Relaxed point defects in CaSi2 (I41/amd)

Each is one defect in a periodic cell, named by the atoms that it adds and removes. Nearby atoms may have rearranged, and its site needn't be the most stable one. Unless it was free, the lattice is the bulk crystal's, which may come from another functional.

One Ca vacancy (Ca17Si36), relaxed in r2SCAN:
53
Lattice="6.3915 6.3915 6.758 6.3915 -6.3915 6.758 25.5658 0 13.516" pbc="T T T"
Si 4.256 -3.196 3.94
Si 4.234 1.057 3.919
Ca 6.391 -1.065 5.075
Ca 6.391 3.196 5.068
Si 8.423 -3.196 6.234
Si 8.53 1.038 6.218
Si 8.516 -1.089 7.303
Si 8.531 3.196 7.288
Ca 10.647 -3.196 8.449
Ca 10.661 1.074 8.447
Ca 14.905 1.074 8.447
Ca 10.661 5.317 8.447
Si 12.783 -5.335 9.607
Si 12.783 -1.056 9.607
Si 17.068 -1.071 9.592
Si 12.783 3.196 9.595
Si 10.625 -1.057 10.677
Si 14.941 -1.057 10.677
Si 14.919 3.196 10.698
Ca 17.044 -3.196 11.82
Ca 12.783 1.065 11.833
Ca 17.052 1.073 11.826
Ca 21.297 1.073 11.826
Ca 17.052 5.318 11.826
Si 19.174 -1.06 12.955
Si 14.921 -1.038 12.976
Si 23.427 -1.038 12.976
Si 19.174 3.196 12.975
Si 19.174 -3.196 14.058
Si 14.908 1.089 14.061
Si 19.174 1.059 14.069
Si 23.441 1.089 14.061
Si 19.174 5.332 14.069
Ca 21.296 -1.074 15.205
Ca 25.566 -1.059 15.204
Ca 21.311 3.196 15.207
Si 23.429 -3.196 16.342
Si 27.702 -3.196 16.342
Si 23.459 1.071 16.35
Si 27.672 1.071 16.35
Si 25.566 -3.196 17.436
Si 21.332 1.057 17.435
Si 25.566 1.164 17.419
Si 25.566 5.228 17.419
Ca 27.689 -1.073 18.584
Ca 27.696 3.196 18.578
Si 29.925 -3.196 19.75
Si 29.819 1.038 19.734
Si 25.566 1.06 19.713
Si 29.832 -1.089 20.819
Si 29.818 3.196 20.804
Ca 31.957 1.059 21.962
Si 34.064 -1.071 23.108

One Si vacancy (Ca18Si35), relaxed in r2SCAN:
53
Lattice="6.3915 6.3915 6.758 6.3915 -6.3915 6.758 25.5658 0 13.516" pbc="T T T"
Si 4.297 1.065 3.924
Ca 6.391 -1.076 5.081
Ca 6.391 3.206 5.081
Si 8.532 -3.216 6.215
Si 8.504 1.065 6.224
Si 8.517 -1.082 7.306
Si 12.783 -0.949 7.309
Si 8.517 3.212 7.306
Ca 10.658 -3.193 8.447
Ca 10.666 1.065 8.444
Ca 14.9 1.065 8.444
Si 12.783 -1.075 9.609
Si 17.043 -1.061 9.597
Si 12.783 3.205 9.609
Si 14.878 -5.326 10.682
Si 10.646 -1.074 10.68
Si 14.92 -1.074 10.68
Si 10.646 3.204 10.68
Si 14.92 3.204 10.68
Ca 17.029 -3.234 11.83
Ca 12.783 1.065 11.843
Ca 17.068 1.065 11.813
Si 19.174 -1.14 12.994
Si 14.923 -1.045 12.973
Si 23.426 -1.045 12.973
Si 19.174 3.271 12.994
Si 19.174 1.065 14.029
Si 19.174 -3.312 14.067
Si 14.953 1.065 14.072
Si 23.396 1.065 14.072
Ca 17.05 -1.068 15.205
Ca 21.299 -1.068 15.205
Ca 25.566 -0.992 15.232
Ca 25.566 3.122 15.232
Ca 21.299 3.198 15.205
Si 19.174 1.065 16.324
Si 23.435 -3.2 16.355
Si 27.697 -3.2 16.355
Si 23.415 1.065 16.37
Si 27.716 1.065 16.37
Si 25.566 -3.109 17.458
Si 25.566 5.239 17.458
Ca 27.673 -5.326 18.571
Ca 23.421 -1.027 18.588
Ca 27.711 -1.027 18.588
Ca 27.711 3.157 18.588
Si 25.566 1.065 19.595
Si 29.817 -3.216 19.731
Si 29.844 1.065 19.74
Si 29.832 -1.082 20.822
Si 29.832 3.212 20.822
Ca 31.957 1.065 21.994
Si 34.088 -1.061 23.113
